Relaxed structures from a DFT study of Th at the coincidence interface of Ir(111) with Ta-terminated WC-type TaN(0001)

They can include metastable forms and reference structures, such as a clean host or a free molecule. Learned potentials proposed many of the starting structures, and made any amorphous part.

A slab (Ir95N39Ta52Th, net moment 3.9 μB), relaxed in r2SCAN with the first 42 atoms held:
187
Lattice="10.8748 0 0 -5.4374 9.4178 0 0 0 34.94" pbc="T T F"
N 0.794 2.904 13.614
N 3.691 3.576 13.62
N -1.304 5.081 13.62
N 1.628 5.771 13.597
N 4.528 6.481 13.614
N -0.437 7.926 13.614
N 2.497 8.654 13.62
N 2.89 0.687 13.651
N 5.841 1.395 13.658
N 8.748 2.189 13.658
N 6.608 4.309 13.658
N -3.405 7.219 13.651
N 5.399 9.405 13.651
Ta 4.644 0.145 15.103
Ta 7.623 0.894 15.105
Ta -0.446 1.777 15.103
Ta 2.394 2.377 15.102
Ta 5.282 3.017 15.105
Ta 8.292 3.983 15.105
Ta 0.354 4.648 15.075
Ta 3.237 5.228 15.075
Ta 6.123 5.971 15.103
Ta -1.693 6.804 15.102
Ta 1.293 7.435 15.075
Ta 4.184 8.131 15.102
Ta -3.809 8.91 15.086
Ir 1.628 5.771 17.238
Ir 1.616 1.017 17.322
Ir 0.355 3.316 17.318
Ir 3.124 3.526 17.295
Ir -1.064 5.597 17.295
Ir 4.391 5.895 17.318
Ir 0.139 8.101 17.318
Ir 5.751 8.137 17.322
Ir -2.483 8.158 17.322
Ir 2.824 8.189 17.295
Ir 9.727 0.962 17.374
Ir 4.289 1.16 17.374
Ir 7.18 5.771 17.374
Ir 6.96 1.103 17.509
Ir 8.442 3.304 17.509
Ir 5.795 3.487 17.509
Ta 4.556 0.216 6.506
Ta 7.484 0.942 6.506
Ta -0.464 1.665 6.505
Ta 2.465 2.388 6.504
Ta 5.393 3.113 6.506
Ta 8.319 3.838 6.506
Ta 0.372 4.562 6.5
Ta 3.302 5.287 6.5
Ta 6.229 6.012 6.506
Ta -1.72 6.736 6.504
Ta 1.209 7.462 6.5
Ta 4.138 8.186 6.504
Ta -3.809 8.909 6.507
N 2.883 0.697 7.97
N 5.812 1.423 7.971
N 8.739 2.149 7.971
N 0.792 2.871 7.966
N 3.72 3.595 7.966
N 6.646 4.321 7.971
N -1.302 5.046 7.966
N 1.628 5.77 7.961
N 4.557 6.495 7.966
N -3.393 7.22 7.97
N -0.464 7.944 7.966
N 2.466 8.67 7.966
N 5.394 9.394 7.97
Ta 4.557 0.215 9.36
Ta 7.486 0.942 9.361
Ta -0.463 1.667 9.36
Ta 2.465 2.388 9.357
Ta 5.393 3.112 9.361
Ta 8.318 3.839 9.361
Ta 0.372 4.564 9.351
Ta 3.301 5.286 9.351
Ta 6.227 6.011 9.36
Ta -1.72 6.737 9.357
Ta 1.211 7.462 9.351
Ta 4.139 8.187 9.357
Ta -3.809 8.91 9.362
N 2.886 0.696 10.799
N 5.815 1.421 10.8
N 8.738 2.153 10.799
N 0.792 2.873 10.789
N 3.721 3.59 10.789
N 6.643 4.319 10.8
N -1.307 5.048 10.789
N 1.628 5.77 10.778
N 4.556 6.495 10.789
N -3.395 7.218 10.799
N -0.463 7.943 10.789
N 2.47 8.673 10.789
N 5.394 9.397 10.799
Ta 4.565 0.209 12.232
Ta 7.494 0.944 12.236
Ta -0.461 1.677 12.231
Ta 2.466 2.384 12.226
Ta 5.391 3.104 12.236
Ta 8.312 3.846 12.236
Ta 0.37 4.569 12.212
Ta 3.297 5.282 12.212
Ta 6.218 6.008 12.232
Ta -1.723 6.738 12.226
Ta 1.217 7.461 12.212
Ta 4.142 8.189 12.226
Ta -3.809 8.91 12.234
Ir 0.256 0.257 19.616
Ir 2.977 0.298 19.605
Ir 8.368 0.26 19.644
Ir -1.049 2.59 19.648
Ir 1.657 2.652 19.615
Ir 4.357 2.684 19.648
Ir -2.408 4.945 19.648
Ir 0.294 4.964 19.617
Ir 2.991 5.02 19.615
Ir 5.719 5.049 19.647
Ir -3.783 7.339 19.604
Ir -1.087 7.306 19.624
Ir 1.597 7.327 19.618
Ir 4.317 7.355 19.615
Ir 5.651 0.262 19.651
Ir 7.073 2.624 19.712
Ir 0.289 1.832 21.841
Ir 8.417 1.842 21.844
Ir 3.009 1.861 21.821
Ir -1.068 4.181 21.847
Ir 1.644 4.199 21.837
Ir -2.448 6.548 21.844
Ir 0.26 6.543 21.842
Ir 2.983 6.569 21.836
Ir 5.712 6.563 21.818
Ir -3.809 8.909 21.834
Ir -1.111 8.9 21.84
Ir 1.603 8.901 21.846
Ir 4.343 8.913 21.844
Ir 5.696 1.844 21.867
Ir 4.354 4.229 21.851
Ir 7.074 4.21 21.866
Ir 1.645 1.067 24.06
Ir 4.346 1.057 24.076
Ir 7.062 1.062 24.071
Ir 9.782 1.068 24.055
Ir 0.275 3.406 24.075
Ir 2.994 3.415 24.069
Ir 5.704 3.419 24.068
Ir 8.424 3.418 24.072
Ir -1.09 5.77 24.074
Ir 1.628 5.77 24.064
Ir 4.346 5.77 24.071
Ir 7.061 5.772 24.074
Ir -2.46 8.128 24.084
Ir 0.266 8.12 24.076
Ir 2.994 8.131 24.07
Ir 5.706 8.115 24.058
Ir 3.058 0.275 26.276
Ir 5.706 0.277 26.304
Ir 8.349 0.276 26.261
Ir 4.354 2.633 26.296
Ir 7.06 2.635 26.295
Ir -1.123 2.695 26.266
Ir 1.67 2.693 26.27
Ir -2.451 4.985 26.302
Ir 0.273 4.987 26.288
Ir 2.99 4.983 26.302
Ir 5.707 4.98 26.298
Ir -3.774 7.277 26.273
Ir -1.088 7.335 26.292
Ir 1.626 7.337 26.289
Ir 4.306 7.276 26.263
Th 0.26 0.275 26.612
Ir 2.973 1.833 28.485
Ir 8.448 1.833 28.48
Ir 5.711 1.855 28.464
Ir -1.085 4.214 28.475
Ir 1.633 4.218 28.476
Ir 4.358 4.197 28.462
Ir 7.061 4.196 28.463
Ir -2.434 6.548 28.479
Ir 0.27 6.553 28.457
Ir 2.977 6.554 28.476
Ir 5.706 6.58 28.483
Ir -1.073 8.899 28.48
Ir 1.621 8.901 28.475
Ir 0.277 1.947 28.779
Ir -3.72 8.861 28.777
Ir 4.266 8.863 28.8

A slab (Ir96N39Ta52Th, net moment 0.4 μB), relaxed in r2SCAN with the first 42 atoms held:
188
Lattice="10.8748 0 0 -5.4374 9.4178 0 0 0 34.94" pbc="T T F"
N 0.794 2.904 13.614
N 3.691 3.576 13.62
N -1.304 5.081 13.62
N 1.628 5.771 13.597
N 4.528 6.481 13.614
N -0.437 7.926 13.614
N 2.497 8.654 13.62
N 2.89 0.687 13.651
N 5.841 1.395 13.658
N 8.748 2.189 13.658
N 6.608 4.309 13.658
N -3.405 7.219 13.651
N 5.399 9.405 13.651
Ta 4.644 0.145 15.103
Ta 7.623 0.894 15.105
Ta -0.446 1.777 15.103
Ta 2.394 2.377 15.102
Ta 5.282 3.017 15.105
Ta 8.292 3.983 15.105
Ta 0.354 4.648 15.075
Ta 3.237 5.228 15.075
Ta 6.123 5.971 15.103
Ta -1.693 6.804 15.102
Ta 1.293 7.435 15.075
Ta 4.184 8.131 15.102
Ta -3.809 8.91 15.086
Ir 1.628 5.771 17.238
Ir 1.616 1.017 17.322
Ir 0.355 3.316 17.318
Ir 3.124 3.526 17.295
Ir -1.064 5.597 17.295
Ir 4.391 5.895 17.318
Ir 0.139 8.101 17.318
Ir 5.751 8.137 17.322
Ir -2.483 8.158 17.322
Ir 2.824 8.189 17.295
Ir 9.727 0.962 17.374
Ir 4.289 1.16 17.374
Ir 7.18 5.771 17.374
Ir 6.96 1.103 17.509
Ir 8.442 3.304 17.509
Ir 5.795 3.487 17.509
Th 0.796 9.159 4.142
Ta 4.519 0.226 6.537
Ta 7.511 0.97 6.538
Ta -0.467 1.669 6.499
Ta 2.465 2.383 6.497
Ta 5.393 3.119 6.484
Ta 8.318 3.846 6.499
Ta 0.378 4.564 6.494
Ta 3.31 5.284 6.494
Ta 6.229 6.013 6.498
Ta -1.723 6.733 6.482
Ta 1.221 7.425 6.532
Ta 4.143 8.184 6.482
Ta -3.815 8.904 6.5
N 2.853 0.707 7.978
N 5.811 1.427 7.966
N 8.762 2.17 7.979
N 0.792 2.872 7.96
N 3.722 3.597 7.958
N 6.647 4.324 7.962
N -1.305 5.047 7.958
N 1.635 5.739 7.97
N 4.559 6.494 7.958
N -3.395 7.219 7.962
N -0.466 7.941 7.961
N 2.47 8.669 7.962
N 5.395 9.391 7.961
Ta 4.555 0.216 9.369
Ta 7.488 0.944 9.37
Ta -0.461 1.668 9.36
Ta 2.465 2.389 9.357
Ta 5.394 3.111 9.356
Ta 8.319 3.843 9.361
Ta 0.372 4.562 9.351
Ta 3.304 5.284 9.351
Ta 6.227 6.012 9.358
Ta -1.719 6.739 9.352
Ta 1.212 7.459 9.359
Ta 4.137 8.187 9.352
Ta -3.812 8.909 9.361
N 2.884 0.696 10.8
N 5.815 1.422 10.801
N 8.74 2.155 10.801
N 0.792 2.873 10.787
N 3.722 3.59 10.788
N 6.642 4.319 10.798
N -1.307 5.05 10.788
N 1.629 5.769 10.779
N 4.556 6.495 10.788
N -3.395 7.218 10.797
N -0.464 7.943 10.79
N 2.471 8.673 10.791
N 5.393 9.396 10.797
Ta 4.565 0.209 12.233
Ta 7.494 0.945 12.237
Ta -0.461 1.677 12.231
Ta 2.466 2.384 12.226
Ta 5.391 3.104 12.235
Ta 8.312 3.846 12.236
Ta 0.37 4.569 12.212
Ta 3.298 5.282 12.212
Ta 6.218 6.008 12.231
Ta -1.724 6.738 12.225
Ta 1.217 7.46 12.213
Ta 4.142 8.189 12.225
Ta -3.81 8.91 12.234
Ir 0.256 0.257 19.609
Ir 2.977 0.299 19.609
Ir 8.369 0.262 19.647
Ir 1.657 2.651 19.619
Ir 4.362 2.689 19.647
Ir -2.409 4.945 19.648
Ir 0.295 4.965 19.613
Ir 2.992 5.02 19.614
Ir -3.784 7.34 19.609
Ir -1.087 7.307 19.62
Ir 1.597 7.329 19.614
Ir 4.317 7.356 19.619
Ir 5.65 0.263 19.651
Ir -1.049 2.59 19.651
Ir 7.066 2.631 19.712
Ir 5.721 5.043 19.651
Ir 0.289 1.833 21.839
Ir 2.995 1.851 21.842
Ir -1.069 4.182 21.845
Ir 1.645 4.2 21.836
Ir 4.355 4.228 21.846
Ir -2.447 6.549 21.842
Ir 0.261 6.543 21.836
Ir 2.983 6.57 21.836
Ir 5.71 6.578 21.839
Ir -3.808 8.91 21.831
Ir -1.11 8.901 21.84
Ir 1.603 8.902 21.846
Ir 4.342 8.913 21.843
Ir 5.696 1.848 21.861
Ir 8.432 1.835 21.861
Ir 7.074 4.212 21.861
Ir 1.632 1.061 24.075
Ir 4.345 1.056 24.072
Ir 7.065 1.058 24.069
Ir 9.792 1.062 24.072
Ir 0.276 3.416 24.067
Ir 2.99 3.416 24.066
Ir 5.705 3.42 24.069
Ir 8.43 3.416 24.068
Ir -1.09 5.769 24.066
Ir 1.629 5.771 24.057
Ir 4.345 5.776 24.068
Ir 7.063 5.776 24.071
Ir -2.451 8.124 24.076
Ir 0.267 8.121 24.067
Ir 2.988 8.127 24.066
Ir 5.708 8.128 24.075
Ir 0.273 0.278 26.282
Ir 2.989 0.275 26.281
Ir 5.707 0.275 26.278
Ir 8.427 0.277 26.277
Ir -1.086 2.632 26.278
Ir 1.633 2.632 26.279
Ir 4.348 2.631 26.276
Ir 7.067 2.632 26.276
Ir -2.449 4.987 26.276
Ir 0.272 4.985 26.276
Ir 2.989 4.988 26.276
Ir 5.706 4.988 26.278
Ir -3.809 7.341 26.282
Ir -1.09 7.338 26.279
Ir 1.628 7.339 26.276
Ir 4.346 7.343 26.279
Ir 5.708 1.846 28.448
Ir 8.428 1.847 28.448
Ir -1.088 4.2 28.448
Ir 1.633 4.201 28.448
Ir 4.351 4.202 28.448
Ir 7.068 4.202 28.448
Ir 0.27 6.554 28.448
Ir 2.989 6.558 28.448
Ir 1.629 8.911 28.448
Ir 0.273 1.848 28.451
Ir 2.992 1.845 28.452
Ir -2.45 6.555 28.451
Ir 5.707 6.556 28.451
Ir -3.807 8.91 28.453
Ir -1.088 8.909 28.451
Ir 4.349 8.913 28.452

A slab (Ir96N39Ta52Th, net moment 0.4 μB), relaxed in r2SCAN with the first 42 atoms held:
188
Lattice="10.8748 0 0 -5.4374 9.4178 0 0 0 34.94" pbc="T T F"
N 0.794 2.904 13.614
N 3.691 3.576 13.62
N -1.304 5.081 13.62
N 1.628 5.771 13.597
N 4.528 6.481 13.614
N -0.437 7.926 13.614
N 2.497 8.654 13.62
N 2.89 0.687 13.651
N 5.841 1.395 13.658
N 8.748 2.189 13.658
N 6.608 4.309 13.658
N -3.405 7.219 13.651
N 5.399 9.405 13.651
Ta 4.644 0.145 15.103
Ta 7.623 0.894 15.105
Ta -0.446 1.777 15.103
Ta 2.394 2.377 15.102
Ta 5.282 3.017 15.105
Ta 8.292 3.983 15.105
Ta 0.354 4.648 15.075
Ta 3.237 5.228 15.075
Ta 6.123 5.971 15.103
Ta -1.693 6.804 15.102
Ta 1.293 7.435 15.075
Ta 4.184 8.131 15.102
Ta -3.809 8.91 15.086
Ir 1.628 5.771 17.238
Ir 1.616 1.017 17.322
Ir 0.355 3.316 17.318
Ir 3.124 3.526 17.295
Ir -1.064 5.597 17.295
Ir 4.391 5.895 17.318
Ir 0.139 8.101 17.318
Ir 5.751 8.137 17.322
Ir -2.483 8.158 17.322
Ir 2.824 8.189 17.295
Ir 9.727 0.962 17.374
Ir 4.289 1.16 17.374
Ir 7.18 5.771 17.374
Ir 6.96 1.103 17.509
Ir 8.442 3.304 17.509
Ir 5.795 3.487 17.509
Th 5.814 7.702 4.143
Ta 4.552 0.22 6.499
Ta 7.483 0.937 6.5
Ta -0.464 1.67 6.484
Ta 2.463 2.397 6.497
Ta 5.398 3.115 6.499
Ta 8.327 3.836 6.499
Ta 0.373 4.563 6.492
Ta 3.298 5.284 6.479
Ta 6.24 5.974 6.537
Ta -1.714 6.734 6.482
Ta 1.204 7.456 6.493
Ta 4.101 8.196 6.535
Ta -3.782 8.938 6.539
N 2.907 0.719 7.978
N 5.812 1.423 7.964
N 8.74 2.152 7.962
N 0.792 2.874 7.958
N 3.717 3.595 7.957
N 6.653 4.29 7.979
N -1.3 5.045 7.958
N 1.626 5.769 7.953
N 4.554 6.493 7.961
N -3.389 7.219 7.965
N -0.463 7.941 7.957
N 2.436 8.68 7.975
N 5.392 9.398 7.965
Ta 0.372 4.564 9.348
Ta 3.302 5.288 9.346
Ta 4.559 0.215 9.36
Ta 7.485 0.943 9.361
Ta -0.461 1.666 9.355
Ta 2.466 2.391 9.357
Ta 5.392 3.111 9.361
Ta 8.321 3.838 9.361
Ta 6.228 6.009 9.369
Ta -1.722 6.737 9.352
Ta 1.208 7.46 9.351
Ta 4.137 8.188 9.365
Ta -3.807 8.912 9.37
N 2.887 0.698 10.8
N 5.815 1.421 10.798
N 8.74 2.153 10.798
N 0.792 2.873 10.788
N 3.72 3.591 10.788
N 6.644 4.317 10.801
N -1.306 5.049 10.788
N 1.628 5.77 10.776
N 4.555 6.495 10.79
N -3.394 7.218 10.8
N -0.464 7.942 10.788
N 2.468 8.674 10.791
N 5.394 9.398 10.8
Ta 4.565 0.209 12.231
Ta 7.494 0.944 12.236
Ta -0.461 1.677 12.23
Ta 2.466 2.385 12.226
Ta 5.391 3.104 12.236
Ta 8.313 3.845 12.236
Ta 0.37 4.569 12.211
Ta 3.297 5.282 12.211
Ta 6.218 6.007 12.233
Ta -1.723 6.738 12.225
Ta 1.216 7.46 12.212
Ta 4.142 8.189 12.227
Ta -3.809 8.91 12.235
Ir 0.256 0.257 19.609
Ir 2.977 0.299 19.609
Ir 8.369 0.262 19.647
Ir 1.657 2.651 19.619
Ir 4.362 2.689 19.647
Ir -2.409 4.945 19.648
Ir 0.295 4.965 19.613
Ir 2.992 5.02 19.614
Ir -3.785 7.34 19.609
Ir -1.087 7.307 19.62
Ir 1.597 7.329 19.614
Ir 4.317 7.356 19.619
Ir 5.65 0.263 19.651
Ir -1.049 2.59 19.651
Ir 7.066 2.631 19.712
Ir 5.721 5.043 19.651
Ir 0.289 1.833 21.84
Ir 2.995 1.851 21.842
Ir -1.069 4.182 21.845
Ir 1.645 4.199 21.836
Ir 4.355 4.228 21.846
Ir -2.447 6.549 21.842
Ir 0.261 6.543 21.836
Ir 2.983 6.57 21.836
Ir 5.71 6.578 21.839
Ir -3.808 8.91 21.831
Ir -1.111 8.901 21.84
Ir 1.603 8.902 21.846
Ir 4.342 8.912 21.843
Ir 5.696 1.848 21.861
Ir 8.432 1.835 21.861
Ir 7.074 4.211 21.861
Ir 1.631 1.061 24.075
Ir 4.345 1.056 24.072
Ir 7.065 1.058 24.069
Ir 9.792 1.062 24.072
Ir 0.275 3.416 24.067
Ir 2.99 3.416 24.066
Ir 5.705 3.42 24.069
Ir 8.43 3.416 24.068
Ir -1.09 5.769 24.066
Ir 1.629 5.771 24.057
Ir 4.345 5.776 24.068
Ir 7.063 5.776 24.071
Ir -2.451 8.124 24.076
Ir 0.267 8.121 24.067
Ir 2.987 8.127 24.066
Ir 5.707 8.128 24.075
Ir 0.273 0.278 26.282
Ir 2.989 0.275 26.281
Ir 5.707 0.275 26.278
Ir 8.427 0.277 26.277
Ir -1.086 2.632 26.278
Ir 1.633 2.632 26.279
Ir 4.348 2.631 26.276
Ir 7.067 2.632 26.276
Ir -2.449 4.987 26.276
Ir 0.272 4.985 26.276
Ir 2.989 4.988 26.276
Ir 5.706 4.988 26.278
Ir -3.809 7.341 26.282
Ir -1.09 7.337 26.279
Ir 1.628 7.339 26.276
Ir 4.346 7.343 26.279
Ir 5.708 1.846 28.448
Ir 8.428 1.847 28.448
Ir -1.088 4.2 28.448
Ir 1.633 4.201 28.448
Ir 4.351 4.202 28.448
Ir 7.068 4.202 28.448
Ir 0.27 6.554 28.448
Ir 2.989 6.557 28.448
Ir 1.629 8.911 28.448
Ir 0.272 1.848 28.451
Ir 2.992 1.845 28.452
Ir -2.45 6.555 28.451
Ir 5.707 6.556 28.451
Ir -3.807 8.91 28.453
Ir -1.088 8.908 28.451
Ir 4.349 8.913 28.452
